Relaxed point defects in Ba6Cd2As2S5 (R-3m)

Each is one defect in a periodic cell, named by the atoms that it adds and removes. Nearby atoms may have rearranged, and its site needn't be the most stable one. Unless it was free, the lattice is the bulk crystal's, which may come from another functional.

One S vacancy (As14Ba42Cd14S34, net moment 1 μB), relaxed in r2SCAN:
104
Lattice="9.0864 7.8691 0 -20.4444 -3.9345 0 -4.5432 -2.623 26.2846" pbc="T T T"
Ba -18.172 -2.622 1.859
Ba -13.631 -2.623 1.859
Ba -11.359 1.311 1.86
Ba -6.815 1.313 1.86
Ba -2.272 1.312 1.862
Ba 0.001 5.246 1.86
Ba 4.543 5.245 1.86
S -15.9 -1.312 3.708
S -11.357 -1.313 3.708
S -6.813 -1.312 3.708
S -9.085 2.622 3.708
S -4.542 2.622 3.708
S 0.002 2.622 3.708
S 6.816 6.557 3.708
Ba -20.444 -3.935 5.565
Ba -13.629 0 5.565
Ba -9.086 0 5.566
Ba -4.543 0 5.566
Ba -6.815 3.934 5.565
Ba -2.271 3.935 5.565
Ba 2.272 3.935 5.566
S -18.171 -2.624 7.422
S -13.629 -2.624 7.422
S -11.357 1.31 7.422
S -6.814 1.311 7.424
S -2.271 1.311 7.422
S 0.002 5.245 7.424
S 4.544 5.246 7.424
Ba -15.9 -1.311 9.271
Ba -11.359 -1.312 9.271
Ba -6.815 -1.311 9.271
Ba -9.089 2.624 9.272
Ba -4.544 2.625 9.271
Ba 0 2.621 9.272
Ba 6.817 6.559 9.272
As -20.444 -3.935 11.335
As -13.627 0.001 11.33
As -9.09 0 11.331
As -4.541 0.002 11.331
As -6.817 3.936 11.33
As -2.272 3.931 11.331
As 2.273 3.931 11.331
Cd -18.176 -2.627 12.134
Cd -13.631 -2.623 12.132
Cd -11.361 1.315 12.134
Cd -6.817 1.313 12.12
Cd -2.268 1.311 12.133
Cd -0.002 5.244 12.12
Cd 4.545 5.246 12.12
Cd -15.895 -3.927 14.135
Cd -13.626 -0.008 14.135
Cd -9.089 0.006 14.131
Cd -4.538 0.001 14.131
Cd -2.28 3.937 14.135
Cd 2.27 3.93 14.131
Cd -20.444 -3.934 14.153
As -18.177 -2.625 14.983
As -13.63 -2.622 14.969
As -9.087 -2.615 14.958
As -11.359 1.317 14.983
As -6.809 1.309 14.958
As -2.268 1.311 14.983
As 4.537 5.242 14.958
Ba -22.795 -5.292 16.926
Ba -9.007 2.577 16.927
Ba 0 2.714 16.925
Ba -15.904 -1.32 17
Ba -11.363 -1.305 17
Ba -6.814 -1.312 17.001
Ba -4.534 2.624 17
S -15.931 -3.934 18.869
S -13.618 0.026 18.869
S -9.101 0.024 18.865
S -4.518 0.001 18.864
S -2.259 3.911 18.869
S 2.257 3.913 18.864
Ba -13.629 -2.623 20.709
Ba -9.077 -2.632 20.717
Ba -6.827 1.307 20.717
Ba 4.546 5.258 20.717
Ba -18.098 -2.579 20.779
Ba -11.358 1.225 20.78
Ba -2.348 1.355 20.78
S -22.701 -5.238 22.542
S -9.101 2.632 22.543
S -0.001 2.606 22.542
S -15.898 -1.312 22.566
S -11.361 -1.314 22.566
S -6.815 -1.311 22.567
S -4.545 2.626 22.566
Ba -20.444 -3.935 24.437
Ba -15.902 -3.938 24.447
Ba -13.633 0.002 24.447
Ba -9.079 0 24.443
Ba -4.547 -0.006 24.443
Ba -2.269 3.936 24.447
Ba 2.267 3.941 24.443
S -18.171 -2.623 26.275
S -13.629 -2.624 26.274
S -9.086 -2.623 26.276
S -11.357 1.31 26.275
S -6.813 1.311 26.277
S -2.271 1.311 26.274
S 4.543 5.245 26.276
